Relaxed point defects in Mg3ZnSe4 (Pmn21)

Each is one defect in a periodic cell, named by the atoms that it adds and removes. Nearby atoms may have rearranged, and its site needn't be the most stable one. Unless it was free, the lattice is the bulk crystal's, which may come from another functional.

One Se vacancy (Mg18Se23Zn6, charge +2), relaxed in r2SCAN:
47
Lattice="0 7.2154 -6.7614 8.3323 0 -6.7614 -8.3323 -7.2154 -6.7614" pbc="T T T"
Mg 2.098 1.784 -17.79
Zn 0.009 -1.236 -17.616
Se -0.056 1.105 -16.782
Zn -4.173 1.208 -14.255
Mg -0.028 -6.058 -14.24
Mg -2.122 -2.388 -14.22
Mg 2.077 -2.404 -14.2
Mg -0.034 1.189 -14.223
Zn 4.186 1.213 -14.205
Mg 6.252 4.808 -14.109
Se -2.143 -4.831 -13.453
Se -4.191 -1.109 -13.419
Se 2.129 2.329 -13.441
Se -2.161 2.356 -13.403
Se -0.012 -1.218 -13.32
Zn -0.513 -0.909 -11.03
Mg 4.777 -0.89 -11.006
Mg -2.086 -4.844 -10.915
Mg 2.089 2.257 -10.871
Mg -2.068 2.411 -10.852
Mg -4.176 -1.244 -10.834
Mg 6.266 2.457 -10.784
Mg 4.28 6.142 -10.805
Se 2.086 4.808 -10.217
Se -6.32 -2.364 -9.999
Se -2.029 -2.423 -10.029
Se -0.009 1.133 -9.96
Se 6.332 4.87 -10.013
Se -4.179 -5.919 -9.936
Se -4.102 1.179 -9.909
Se 4.182 1.241 -9.889
Mg -2.115 -2.441 -7.459
Mg 2.1 4.828 -7.542
Mg -0.016 1.185 -7.367
Zn 4.146 1.239 -7.419
Se -6.208 -4.84 -6.682
Se 2.129 2.409 -6.687
Se -4.179 -1.139 -6.648
Se 4.205 -1.079 -6.622
Se -2.164 2.361 -6.595
Se 0.04 5.986 -6.557
Se -0.095 -1.214 -6.514
Mg 2.1 -2.392 -6.307
Mg 2.061 2.428 -4.105
Zn -0.007 -1.18 -4.038
Se 0.001 1.134 -3.278
Se -1.939 -2.432 -3.165

One Se vacancy (Mg18Se23Zn6, charge -2), relaxed in r2SCAN:
47
Lattice="0 7.2154 -6.7614 8.3323 0 -6.7614 -8.3323 -7.2154 -6.7614" pbc="T T T"
Zn -0.032 -1.225 -17.546
Se 0.017 1.052 -16.673
Mg 0.032 -6.001 -14.169
Mg -2.054 -2.356 -14.221
Mg 2.086 -2.363 -14.201
Zn -4.132 1.247 -14.224
Zn 4.091 1.212 -14.197
Mg 6.24 4.836 -14.226
Mg 0.024 1.212 -14.1
Se -2.114 -4.796 -13.369
Se -4.15 -1.099 -13.388
Se 2.149 2.535 -13.442
Se 0.006 -1.208 -13.31
Se -2.137 2.418 -13.34
Zn 0.176 -2.548 -11.083
Mg 6.247 2.325 -10.853
Mg -1.925 -4.697 -10.753
Mg -4.217 -1.056 -10.792
Mg 2.038 2.422 -10.827
Mg 4.184 6.07 -10.841
Mg 1.894 -4.488 -10.747
Mg -2.021 2.372 -10.726
Mg 3.858 -1.376 -10.489
Se 0.048 1.085 -10.056
Se -6.314 -2.372 -10.031
Se 6.272 4.782 -10.045
Se 2.062 4.877 -9.999
Se -4.079 -5.963 -9.941
Se -2.193 -2.29 -9.902
Se 4.147 1.218 -9.92
Se -4.276 1.362 -9.918
Mg 2.214 -2.309 -7.981
Mg 0.021 1.168 -7.537
Zn 4.199 1.248 -7.46
Mg 2.098 4.848 -7.424
Mg -2.147 -2.317 -7.347
Se -2.133 2.364 -6.669
Se -6.143 -4.824 -6.634
Se 0.093 -1.246 -6.622
Se 4.182 -1.079 -6.639
Se 2.146 2.398 -6.627
Se -4.239 -1.086 -6.453
Se -0.001 6.01 -6.515
Zn 0.033 -1.232 -4.142
Mg 2.128 2.393 -4.047
Se -1.99 -2.351 -3.272
Se 0.03 1.12 -3.25

One Se vacancy (Mg18Se23Zn6, charge -1, atomic moments summing to 0.3 μB), relaxed in r2SCAN:
47
Lattice="0 7.2154 -6.7614 8.3323 0 -6.7614 -8.3323 -7.2154 -6.7614" pbc="T T T"
Zn -0.019 -1.16 -17.586
Se -0.022 1.165 -16.744
Mg 0.008 -6.007 -14.168
Mg -2.056 -2.364 -14.185
Mg 2.088 -2.361 -14.218
Mg 0.01 1.15 -14.155
Zn -4.187 1.242 -14.167
Zn 4.117 1.214 -14.214
Mg 6.246 4.82 -14.241
Se 2.128 2.495 -13.49
Se -2.143 -4.815 -13.365
Se -4.164 -1.105 -13.382
Se -2.138 2.37 -13.362
Se 0.026 -1.251 -13.239
Mg 2.044 2.359 -10.875
Mg 6.261 2.367 -10.852
Mg 4.168 6.037 -10.851
Mg -2.116 -4.765 -10.753
Mg -4.207 -1.062 -10.792
Mg -2.004 2.278 -10.764
Mg 1.885 -4.391 -10.718
Zn 0.359 -1.903 -10.687
Mg 4.078 -1.312 -10.596
Se 0.085 0.91 -10.066
Se -6.326 -2.346 -10.036
Se -2.13 -2.333 -9.957
Se 2.06 4.805 -10.021
Se 6.302 4.827 -10.026
Se -4.199 -6.002 -9.895
Se 4.162 1.211 -9.932
Se -4.281 1.376 -9.927
Mg 2.156 -2.322 -7.912
Mg 0.02 1.141 -7.517
Zn 4.178 1.237 -7.458
Mg -2.125 -2.374 -7.383
Mg 2.096 4.834 -7.442
Se 4.16 -1.112 -6.677
Se -2.124 2.357 -6.675
Se -6.199 -4.784 -6.572
Se 0.083 -1.268 -6.624
Se 2.132 2.385 -6.642
Se -4.203 -1.102 -6.502
Se -0.003 6.005 -6.538
Zn 0.072 -1.235 -4.14
Mg 2.068 2.409 -4.062
Se -1.93 -2.432 -3.293
Se 0.005 1.105 -3.248

One Se vacancy (Mg18Se23Zn6, charge -3, atomic moments summing to 0.3 μB), loosely relaxed in r2SCAN:
47
Lattice="0 7.2154 -6.7614 8.3323 0 -6.7614 -8.3323 -7.2154 -6.7614" pbc="T T T"
Zn -0.021 -1.202 -17.527
Se 0.111 1.102 -16.738
Mg 0.026 -6.016 -14.164
Mg -2.035 -2.348 -14.19
Zn -4.117 1.242 -14.245
Mg 0.062 1.219 -14.165
Zn 4.11 1.218 -14.215
Mg 6.204 4.836 -14.225
Mg 2.077 -2.373 -14.114
Se -2.12 -4.807 -13.384
Se -4.159 -1.106 -13.385
Se -2.113 2.412 -13.368
Se 2.164 2.523 -13.414
Se 0 -1.173 -13.276
Zn 0.192 -2.493 -10.913
Mg 4.187 6.06 -10.868
Mg -1.864 -4.678 -10.774
Mg 2.054 -4.297 -10.78
Mg -4.266 -1.041 -10.782
Mg 6.22 2.314 -10.823
Mg -2.03 2.399 -10.751
Mg 2.054 2.389 -10.818
Mg 3.816 -1.565 -10.599
Se -4.042 -5.969 -9.968
Se -6.329 -2.369 -9.978
Se 0.027 1.112 -10.03
Se 6.273 4.787 -10.025
Se 2.079 4.861 -9.997
Se -2.278 -2.307 -9.909
Se 4.136 1.125 -9.935
Se -4.253 1.369 -9.929
Mg 2.05 -2.348 -8.062
Mg 0.009 1.17 -7.512
Zn 4.191 1.218 -7.476
Mg -2.144 -2.319 -7.371
Mg 2.09 4.842 -7.428
Se -6.144 -4.862 -6.668
Se 4.117 -1.113 -6.666
Se 0.058 -1.231 -6.578
Se -2.127 2.38 -6.639
Se 2.148 2.398 -6.613
Se -4.217 -1.064 -6.503
Se -0.02 5.991 -6.51
Zn 0.034 -1.211 -4.11
Mg 2.148 2.41 -4.022
Se -1.98 -2.343 -3.26
Se 0.038 1.148 -3.237

One Mg vacancy (Mg17Se24Zn6, charge -2), relaxed in r2SCAN:
47
Lattice="0 7.2154 -6.7614 8.3323 0 -6.7614 -8.3323 -7.2154 -6.7614" pbc="T T T"
Zn 0.002 -1.113 -17.587
Se 0.008 1.121 -16.751
Mg -2.024 -2.327 -14.154
Mg 2.02 -2.332 -14.16
Zn -4.11 1.286 -14.163
Zn 4.104 1.266 -14.191
Mg 6.229 4.796 -14.204
Mg -0.005 -6.03 -14.13
Se -2.162 -4.818 -13.392
Se -4.181 -1.114 -13.387
Se -2.091 2.338 -13.441
Se 2.115 2.351 -13.432
Se -0.002 -1.137 -13.313
Zn -0.002 -1.232 -10.927
Mg -2.062 2.366 -10.931
Mg 2.065 2.369 -10.925
Mg 2.029 -4.853 -10.803
Mg -2.011 -4.85 -10.782
Mg -4.157 -1.162 -10.798
Mg 4.155 -1.186 -10.84
Mg 6.26 2.398 -10.805
Mg 4.181 6.043 -10.796
Se -6.315 -2.368 -10.019
Se -2.03 -2.376 -10.011
Se 2.032 -2.373 -10.013
Se 0.006 1.118 -10
Se 2.033 4.819 -10.016
Se 6.312 4.834 -10.008
Se -4.17 -5.988 -9.917
Se -4.145 1.247 -9.924
Se 4.16 1.224 -9.914
Mg -0.003 1.142 -7.452
Mg -2.111 -2.481 -7.416
Mg 2.093 -2.479 -7.424
Zn 4.168 1.218 -7.441
Mg 2.102 4.815 -7.436
Se -6.198 -4.816 -6.643
Se -4.152 -1.111 -6.646
Se 4.162 -1.121 -6.626
Se -2.117 2.361 -6.62
Se 2.128 2.364 -6.62
Se -0.009 5.964 -6.558
Se 0.001 -1.245 -6.526
Zn -0.001 -1.226 -4.063
Mg 2.08 2.404 -4.029
Se -2.034 -2.392 -3.258
Se -0.001 1.111 -3.218

One Mg vacancy (Mg17Se24Zn6, charge -1, atomic moments summing to 0.6 μB), relaxed in r2SCAN:
47
Lattice="0 7.2154 -6.7614 8.3323 0 -6.7614 -8.3323 -7.2154 -6.7614" pbc="T T T"
Zn -0.005 -1.097 -17.605
Se 0.001 1.115 -16.702
Mg -0.006 -6.017 -14.158
Mg -2.115 -2.313 -14.212
Mg 2.098 -2.281 -14.227
Zn 4.15 1.248 -14.188
Zn -4.171 1.276 -14.178
Mg 6.237 4.8 -14.208
Se -2.151 -4.789 -13.39
Se -4.22 -1.095 -13.386
Se -2.129 2.29 -13.412
Se 2.118 2.283 -13.438
Se -0.02 -1.182 -13.261
Mg -2.071 2.361 -10.878
Mg 2.09 2.37 -10.92
Mg -2.017 -4.865 -10.783
Mg 2.017 -4.858 -10.785
Mg -4.172 -1.157 -10.801
Zn -0.008 -1.186 -10.816
Mg 4.169 -1.184 -10.828
Mg 6.264 2.397 -10.81
Mg 4.172 6.047 -10.811
Se -6.326 -2.36 -10.039
Se -2.033 -2.381 -10.028
Se 2.024 -2.373 -10.021
Se 0.015 1.135 -9.987
Se 2.031 4.816 -10.032
Se 6.316 4.845 -10.028
Se -4.177 -5.983 -9.909
Se -4.156 1.242 -9.916
Se 4.171 1.222 -9.915
Mg 2.076 4.807 -7.454
Mg -2.052 -2.492 -7.437
Mg 2.106 -2.507 -7.423
Mg 0.014 1.134 -7.426
Zn 4.174 1.225 -7.447
Se -6.222 -4.747 -6.633
Se -4.102 -1.135 -6.642
Se 4.164 -1.124 -6.638
Se -2.105 2.361 -6.625
Se 2.139 2.368 -6.624
Se -0.01 5.988 -6.562
Se 0.024 -1.268 -6.53
Zn 0 -1.225 -4.063
Mg 2.075 2.402 -4.041
Se -2.028 -2.4 -3.266
Se 0.002 1.112 -3.23

One Zn vacancy (Mg18Se24Zn5, charge -2), relaxed in r2SCAN:
47
Lattice="0 7.2154 -6.7614 8.3323 0 -6.7614 -8.3323 -7.2154 -6.7614" pbc="T T T"
Zn 0.007 -1.194 -17.568
Se 0.001 1.136 -16.793
Mg 0.004 -6.03 -14.162
Mg -2.02 -2.348 -14.178
Mg 2.03 -2.345 -14.183
Mg -0.004 1.09 -14.186
Zn -4.153 1.205 -14.187
Zn 4.132 1.192 -14.228
Mg 6.223 4.81 -14.216
Se -2.149 -4.836 -13.396
Se -4.173 -1.138 -13.388
Se -2.137 2.372 -13.387
Se 2.131 2.381 -13.397
Se 0.002 -1.231 -13.29
Mg -2.083 -4.745 -10.782
Mg 2.102 -4.747 -10.783
Mg -4.103 -1.222 -10.775
Mg 4.107 -1.211 -10.793
Mg -2.015 2.374 -10.782
Mg 1.996 2.371 -10.802
Mg 6.248 2.386 -10.823
Mg 4.171 6.038 -10.819
Se -6.312 -2.377 -10.029
Se -2.034 -2.381 -10.023
Se 2.044 -2.374 -10.027
Se -0.003 1.131 -10.016
Se 2.038 4.85 -10.015
Se 6.301 4.832 -10.027
Se -4.163 -6.007 -9.913
Se -4.164 1.213 -9.929
Se 4.156 1.24 -9.921
Mg -2.111 -2.413 -7.527
Mg 2.086 -2.413 -7.537
Mg -0.013 1.159 -7.527
Zn 4.167 1.225 -7.456
Mg 2.094 4.814 -7.438
Se -6.181 -4.836 -6.639
Se -4.16 -1.128 -6.626
Se 4.156 -1.118 -6.63
Se -2.151 2.366 -6.635
Se 2.127 2.368 -6.621
Se -0.003 -1.237 -6.536
Se -0.011 5.978 -6.536
Zn 0.004 -1.217 -4.089
Mg 2.085 2.396 -4.041
Se -2.026 -2.352 -3.261
Se -0.001 1.126 -3.232

One Zn vacancy (Mg18Se24Zn5, charge -1, atomic moments summing to 0.6 μB), relaxed in r2SCAN:
47
Lattice="0 7.2154 -6.7614 8.3323 0 -6.7614 -8.3323 -7.2154 -6.7614" pbc="T T T"
Zn -0.01 -1.196 -17.582
Se -0.009 1.128 -16.753
Mg 0 -6.044 -14.183
Mg -2.046 -2.377 -14.17
Mg 2.055 -2.376 -14.189
Zn -4.155 1.203 -14.194
Zn 4.143 1.206 -14.227
Mg 6.227 4.811 -14.208
Mg 0.001 1.102 -14.149
Se -2.142 -4.849 -13.392
Se -4.171 -1.129 -13.391
Se -2.133 2.38 -13.405
Se 2.133 2.39 -13.409
Se 0.01 -1.269 -13.253
Mg -2.07 -4.753 -10.8
Mg 2.053 -4.769 -10.817
Mg -4.16 -1.194 -10.791
Mg 4.172 -1.184 -10.826
Mg -2.047 2.344 -10.815
Mg 2.041 2.361 -10.817
Mg 6.26 2.397 -10.819
Mg 4.171 6.045 -10.818
Se -6.331 -2.375 -10.022
Se -2.051 -2.342 -10.044
Se 2.07 -2.347 -10.049
Se 0.006 1.115 -9.983
Se 2.034 4.833 -10.02
Se 6.3 4.839 -10.01
Se -4.157 -5.986 -9.913
Se -4.191 1.242 -9.929
Se 4.174 1.233 -9.918
Mg -2.098 -2.388 -7.518
Mg 2.072 -2.383 -7.509
Mg -0.008 1.165 -7.46
Zn 4.167 1.222 -7.45
Mg 2.093 4.818 -7.441
Se -6.188 -4.848 -6.644
Se -4.158 -1.121 -6.649
Se 4.154 -1.119 -6.636
Se -2.153 2.369 -6.633
Se 2.136 2.374 -6.624
Se -0.01 -1.236 -6.528
Se -0.009 5.978 -6.536
Zn -0.001 -1.227 -4.073
Mg 2.081 2.396 -4.045
Se -2.017 -2.402 -3.26
Se 0.001 1.114 -3.245

One interstitial Se atom (Mg18Se25Zn6, charge -2), loosely relaxed in r2SCAN:
49
Lattice="0 7.2154 -6.7614 8.3323 0 -6.7614 -8.3323 -7.2154 -6.7614" pbc="T T T"
Zn 0.033 -1.225 -17.61
Mg 2.274 2.533 -17.358
Se 0.079 1.121 -16.786
Se 4.174 3.783 -15.9
Mg 6.126 4.767 -14.451
Mg -2.16 -2.421 -14.298
Zn 4.151 1.164 -14.325
Mg 0.057 -6.075 -14.171
Mg -0.079 1.238 -14.205
Zn -4.172 1.263 -14.141
Mg 2.039 -2.371 -14.009
Se -4.223 -1.161 -13.46
Se -2.1 -4.833 -13.414
Se -0.17 -1.165 -13.405
Se 2.095 2.329 -13.412
Se -2.189 2.42 -13.287
Mg -4.282 -1.499 -10.901
Zn -0.38 -1.013 -10.932
Mg 2.047 2.329 -10.865
Mg -1.984 -4.845 -10.826
Mg 6.287 2.274 -10.84
Mg 4.29 6.073 -10.81
Mg 4.179 -1.359 -10.664
Mg -2.325 2.6 -10.621
Se 1.573 -2.141 -10.299
Se -0.159 1.285 -10.051
Se 2.226 4.796 -10.074
Se 6.35 4.76 -10.08
Se -2.139 -2.462 -9.964
Se -4.184 0.774 -10.014
Se -4.102 -5.972 -9.872
Se -6.403 -2.472 -9.898
Se 4.154 1.161 -9.919
Mg 2.251 -2.436 -7.749
Mg 0.015 1.174 -7.496
Zn 4.181 1.23 -7.458
Mg 2.024 4.831 -7.527
Mg -2.086 -2.353 -7.352
Se 0.174 -1.239 -6.725
Se 4.194 -1.025 -6.566
Se -2.11 2.305 -6.622
Se 2.15 2.414 -6.646
Se -0.069 5.935 -6.564
Se -6.187 -4.846 -6.512
Se -4.174 -1.138 -6.516
Zn 0.385 -1.11 -4.283
Mg 2.131 2.388 -4.062
Se -1.555 -2.115 -3.465
Se 0.113 1.145 -3.236

One interstitial Se atom (Mg18Se25Zn6, charge -1, atomic moments summing to 0.7 μB), loosely relaxed in r2SCAN:
49
Lattice="0 7.2154 -6.7614 8.3323 0 -6.7614 -8.3323 -7.2154 -6.7614" pbc="T T T"
Zn 0.006 -1.228 -17.594
Se 0.036 1.115 -16.792
Se 4.37 3.867 -16.002
Mg -2.13 -2.404 -14.274
Zn 4.181 1.135 -14.28
Mg 6.197 4.779 -14.282
Mg 0.04 -6.069 -14.161
Zn -4.173 1.246 -14.166
Mg -0.041 1.234 -14.216
Mg 2.05 -2.384 -14.089
Se -4.207 -1.152 -13.458
Se 2.153 2.371 -13.465
Se -2.109 -4.826 -13.417
Se -0.112 -1.168 -13.375
Se -2.174 2.397 -13.314
Mg -4.301 -1.455 -10.905
Zn -0.338 -1.071 -10.914
Mg 2.049 2.364 -10.897
Mg -2.023 -4.841 -10.835
Mg 6.266 2.303 -10.828
Mg 4.247 6.074 -10.785
Mg 2.192 -4.741 -10.698
Mg 4.091 -1.266 -10.728
Mg -2.272 2.488 -10.689
Se 1.615 -2.218 -10.214
Se -0.113 1.237 -10.06
Se 2.146 4.813 -10.067
Se 6.321 4.776 -10.064
Se -2.155 -2.44 -9.983
Se -4.242 0.829 -9.975
Se -4.13 -5.967 -9.883
Se -6.411 -2.474 -9.93
Se 4.134 1.195 -9.92
Mg 2.288 -2.396 -7.688
Mg 0.023 1.156 -7.496
Zn 4.181 1.237 -7.454
Mg 2.044 4.819 -7.503
Mg -2.089 -2.385 -7.386
Se 0.14 -1.262 -6.687
Se -6.186 -4.842 -6.556
Se 4.207 -1.027 -6.554
Se -2.103 2.289 -6.616
Se 2.143 2.394 -6.65
Se -4.17 -1.162 -6.545
Se -0.024 5.954 -6.535
Zn 0.348 -1.059 -4.279
Mg 2.109 2.379 -4.073
Se -1.623 -2.15 -3.367
Se 0.074 1.141 -3.232

One interstitial Mg atom (Mg19Se24Zn6, charge +1, atomic moments summing to 0.4 μB), loosely relaxed in r2SCAN:
49
Lattice="0 7.2154 -6.7614 8.3323 0 -6.7614 -8.3323 -7.2154 -6.7614" pbc="T T T"
Zn -0.189 -1.293 -17.478
Se -0.018 1.11 -16.796
Mg -0.112 -5.975 -14.287
Mg -2.106 -2.412 -14.161
Mg 2.061 -2.357 -14.221
Mg -0.018 1.162 -14.194
Zn 4.18 1.24 -14.167
Zn -4.142 1.253 -14.244
Mg 6.18 4.801 -14.232
Se -2.199 -4.841 -13.38
Se -4.226 -1.132 -13.397
Se -2.153 2.372 -13.386
Se 2.117 2.38 -13.431
Se -0.028 -1.232 -13.29
Mg -6.359 -0.054 -12.086
Mg 2.059 2.402 -10.867
Mg -2.091 -4.812 -10.812
Zn 0.006 -1.163 -10.817
Mg 4.169 -1.141 -10.838
Mg -2.036 2.45 -10.805
Mg 6.227 2.382 -10.823
Mg 4.111 6.082 -10.822
Mg 2.131 -4.739 -10.705
Mg -4.076 -1.119 -10.698
Se 1.99 4.852 -10.071
Se -1.993 -2.376 -10.002
Se -6.343 -2.345 -10.047
Se 2.029 -2.311 -10.007
Se 0.009 1.147 -10.018
Se 6.187 4.814 -9.966
Se -4.191 -5.959 -9.915
Se 4.137 1.246 -9.93
Se -4.074 1.312 -9.832
Zn 4.129 1.207 -7.48
Mg 2.08 4.705 -7.548
Mg -2.097 -2.398 -7.425
Mg 2.094 -2.375 -7.43
Mg -0.031 1.16 -7.449
Se -4.182 -1.12 -6.652
Se -6.24 -4.848 -6.632
Se -0.008 -1.229 -6.551
Se 4.172 -1.1 -6.626
Se 2.112 2.341 -6.639
Se -2.121 2.401 -6.603
Se 0.002 6.002 -6.538
Zn -0.016 -1.188 -4.108
Mg 2.056 2.409 -4.069
Se -2.026 -2.321 -3.259
Se -0.016 1.138 -3.288

Se in place of one Mg atom (Mg17Se25Zn6, charge -2), relaxed in r2SCAN:
48
Lattice="0 7.2154 -6.7614 8.3323 0 -6.7614 -8.3323 -7.2154 -6.7614" pbc="T T T"
Zn -0.057 -1.182 -17.613
Mg 1.992 2.295 -17.547
Se -0.04 1.048 -16.778
Mg -2.064 -2.363 -14.206
Mg 1.97 -2.384 -14.177
Zn -4.185 1.196 -14.204
Mg 6.108 4.798 -14.19
Mg -0.038 -6.046 -14.109
Se -2.167 -4.816 -13.387
Se -4.215 -1.159 -13.407
Se -2.221 2.342 -13.396
Se 0.732 2.471 -13.386
Se -0.049 -1.209 -13.303
Se 3.192 2.71 -13.213
Mg 1.876 2.353 -10.986
Zn -0.034 -1.344 -10.918
Mg -2.039 2.332 -10.884
Mg 4.09 5.989 -10.853
Mg -2.06 -4.912 -10.787
Mg -4.182 -1.259 -10.829
Mg 4.091 -1.205 -10.786
Mg 6.169 2.345 -10.823
Se 6.234 4.796 -10.051
Se -2.067 -2.451 -9.987
Se 1.986 -2.459 -9.984
Se -6.356 -2.401 -10.017
Se -0.041 0.997 -9.956
Se -4.146 1.154 -9.978
Se 1.943 4.793 -10.021
Se -4.225 -6.045 -9.927
Se 4.051 1.211 -9.913
Zn -3.868 1.014 -7.572
Zn 4.178 1.237 -7.456
Mg 2.033 4.827 -7.455
Mg -2.097 -2.48 -7.395
Mg 1.873 -2.48 -7.395
Mg 0.138 1.186 -7.448
Se 4.054 -1.06 -6.665
Se -6.215 -4.856 -6.627
Se -4.193 -1.197 -6.619
Se -1.936 2.362 -6.635
Se 2.185 2.424 -6.586
Se -0.084 5.947 -6.571
Se -0.101 -1.121 -6.478
Zn -0.067 -1.221 -4.027
Mg 2.022 2.371 -4.013
Se -2.094 -2.424 -3.245
Se -0.067 1.112 -3.183

Se in place of one Mg atom (Mg17Se25Zn6, charge -4), relaxed in r2SCAN:
48
Lattice="0 7.2154 -6.7614 8.3323 0 -6.7614 -8.3323 -7.2154 -6.7614" pbc="T T T"
Zn 0.116 -1.188 -17.464
Se 0.139 1.074 -16.723
Zn -4.061 1.032 -14.365
Zn 4.266 1.162 -14.386
Mg -0.08 -6.251 -14.313
Mg -2.005 -2.491 -14.212
Mg 0.016 1.175 -14.193
Mg 6.239 4.696 -14.17
Mg 2.133 -2.591 -13.805
Se -2.091 -4.936 -13.419
Se -4.111 -1.262 -13.41
Se -2.206 2.34 -13.447
Se 2.215 2.369 -13.402
Se -0.032 -1.211 -13.307
Se 2.285 -3.355 -11.337
Mg 6.234 2.358 -10.958
Zn 0.403 -1.93 -10.894
Mg -1.839 -4.938 -10.84
Mg 3.682 -1.252 -10.78
Mg -4.06 -1.201 -10.783
Mg 2.001 2.46 -10.806
Mg -2.412 2.584 -10.845
Mg 4.229 5.927 -10.748
Mg -6.223 -4.919 -10.305
Se -3.932 -6.111 -10.077
Se -0.24 1.681 -10.128
Se -1.917 -2.491 -10.047
Se -4.25 1.143 -9.989
Se 6.385 4.745 -10.018
Se -6.208 -2.366 -9.95
Se 4.168 1.372 -9.936
Se 2.002 4.912 -9.924
Se 1.688 -0.824 -9.147
Mg 0.226 0.923 -7.725
Se -6.209 -5.114 -7.592
Mg -2.152 -2.441 -7.475
Zn 4.109 1.171 -7.455
Mg 2.05 -2.385 -7.256
Mg 2.1 4.662 -7.342
Se -2.016 2.252 -6.736
Se -4.126 -1.069 -6.639
Se 4.233 -1.194 -6.52
Se 0.002 5.862 -6.479
Se 2.145 2.258 -6.442
Se -0.139 -1.379 -6.341
Zn -0.214 -1.34 -3.952
Se -0.15 1.022 -3.352
Se -2.348 -2.228 -3.16

Se in place of one Mg atom (Mg17Se25Zn6, charge +1, atomic moments summing to 0.7 μB), relaxed in r2SCAN:
48
Lattice="0 7.2154 -6.7614 8.3323 0 -6.7614 -8.3323 -7.2154 -6.7614" pbc="T T T"
Zn 0.018 -1.353 -17.664
Se 2.068 2.402 -17.119
Se -0.065 1.017 -16.753
Mg -0.004 -6.064 -14.197
Mg -2.101 -2.411 -14.219
Mg 2.099 -2.404 -14.192
Zn -4.177 1.197 -14.239
Mg 6.238 4.815 -14.198
Mg -0.007 1.152 -14.131
Zn 4.18 1.221 -14.089
Se -2.137 -4.85 -13.422
Se -4.168 -1.128 -13.425
Se -2.151 2.373 -13.436
Se 2.131 2.382 -13.404
Se -0.006 -1.257 -13.32
Mg -2.109 -4.784 -10.875
Mg -4.197 -1.23 -10.881
Zn -0.082 -1.179 -10.893
Mg -2.031 2.473 -10.892
Mg 4.255 -1.113 -10.848
Mg 2.057 2.388 -10.817
Mg 6.271 2.397 -10.803
Mg 4.169 6.043 -10.829
Se -6.298 -2.397 -10.01
Se -2.046 -2.365 -10.03
Se 2.027 -2.188 -9.987
Se -0.042 1.11 -10.016
Se 2.033 4.835 -10.044
Se 6.305 4.848 -10.026
Se -4.149 -5.988 -9.936
Se -4.092 1.2 -9.859
Se 4.16 1.255 -9.919
Mg -2.083 -2.392 -7.451
Zn 4.155 1.213 -7.454
Mg 2.1 4.798 -7.477
Mg 2.096 -2.36 -7.372
Mg 0 1.162 -7.425
Se -6.184 -4.856 -6.685
Se -4.159 -1.128 -6.644
Se 4.184 -1.11 -6.635
Se -2.126 2.378 -6.62
Se 2.138 2.369 -6.649
Se 0.015 5.961 -6.564
Se -0.014 -1.229 -6.521
Zn 0.021 -1.198 -4.056
Mg 2.083 2.374 -4.076
Se -2.013 -2.359 -3.248
Se 0.013 1.124 -3.246

Se in place of one Mg atom (Mg17Se25Zn6, charge -1, atomic moments summing to 0.6 μB), relaxed in r2SCAN:
48
Lattice="0 7.2154 -6.7614 8.3323 0 -6.7614 -8.3323 -7.2154 -6.7614" pbc="T T T"
Zn -0.014 -1.156 -17.649
Se -0.007 1.073 -16.815
Zn -4.315 1.164 -14.276
Mg -0.054 -6.039 -14.166
Mg -2.039 -2.275 -14.211
Mg 2.02 -2.293 -14.211
Mg 6.228 4.779 -14.197
Se -2.155 -4.759 -13.426
Se -4.208 -1.138 -13.407
Se 0.196 2.093 -13.366
Se 0 -1.051 -13.267
Se -2.471 2.434 -13.314
Se 2.707 2.567 -13.257
Mg 2.02 -4.911 -10.853
Mg -2.031 -4.907 -10.837
Zn -0.014 -1.273 -10.849
Mg -4.169 -1.219 -10.824
Mg 4.159 -1.214 -10.815
Mg -1.998 2.326 -10.823
Mg 1.927 2.312 -10.835
Mg 6.196 2.363 -10.78
Mg 4.144 5.976 -10.823
Se -4.196 -6.04 -9.96
Se -6.333 -2.379 -10.031
Se -2.044 -2.444 -10.032
Se 2.024 -2.444 -10.04
Se -4.144 1.189 -9.965
Se 2.004 4.77 -10.001
Se 6.304 4.818 -10.033
Se 4.099 1.186 -9.904
Se -0.03 0.999 -9.834
Zn -3.976 1.107 -7.552
Mg -2.1 -2.442 -7.463
Mg 2.128 -2.366 -7.483
Zn 4.188 1.24 -7.453
Mg 2.072 4.776 -7.437
Mg 0.06 1.097 -7.302
Se -6.269 -4.78 -6.687
Se -4.152 -1.14 -6.637
Se 4.195 -1.083 -6.638
Se -2.045 2.346 -6.599
Se 2.162 2.361 -6.581
Se -0.016 5.963 -6.591
Se 0.007 -1.321 -6.491
Zn -0.01 -1.271 -4.019
Mg 2.044 2.384 -4.008
Se -2.042 -2.431 -3.242
Se -0.04 1.081 -3.24

Se in place of one Mg atom (Mg17Se25Zn6, charge -3, atomic moments summing to 0.7 μB), loosely relaxed in r2SCAN:
48
Lattice="0 7.2154 -6.7614 8.3323 0 -6.7614 -8.3323 -7.2154 -6.7614" pbc="T T T"
Zn -0.097 -1.181 -17.666
Mg 1.971 2.282 -17.518
Se -0.084 1.033 -16.795
Mg -0.104 -6.06 -14.152
Mg 1.978 -2.367 -14.165
Mg -2.107 -2.341 -14.24
Zn -4.267 1.205 -14.187
Mg 5.922 4.628 -14.098
Se 0.774 2.385 -13.463
Se -2.154 -4.76 -13.366
Se -4.26 -1.153 -13.374
Se -2.313 2.329 -13.366
Se -0.075 -1.238 -13.317
Se 3.726 3.043 -12.97
Mg 1.908 2.38 -11.17
Mg 6.013 2.389 -11.061
Zn -0.038 -1.368 -10.932
Mg 4.04 5.964 -10.909
Mg -2.111 -4.915 -10.771
Mg -4.195 -1.238 -10.783
Mg 4.089 -1.219 -10.758
Mg -2.04 2.309 -10.848
Se 6.2 4.793 -10.084
Se -2.081 -2.455 -9.956
Se 1.979 -2.476 -9.965
Se -6.383 -2.395 -10.012
Se 0.027 0.975 -10.034
Se 1.909 4.79 -9.998
Se -4.277 -6.065 -9.917
Se -4.168 1.169 -9.886
Se 4.026 1.205 -9.924
Mg 0.406 1.021 -7.545
Zn 4.222 1.323 -7.489
Zn -3.778 1.147 -7.444
Mg 1.967 4.845 -7.439
Mg 1.932 -2.641 -7.326
Mg -2.085 -2.488 -7.347
Se -1.604 2.231 -6.77
Se 4.025 -0.923 -6.695
Se -6.298 -4.854 -6.615
Se -4.187 -1.14 -6.6
Se 2.247 2.468 -6.566
Se -0.191 5.93 -6.608
Se -0.039 -1.204 -6.452
Zn -0.097 -1.198 -3.983
Mg 1.969 2.361 -4.004
Se -2.118 -2.447 -3.198
Se -0.17 1.158 -3.218
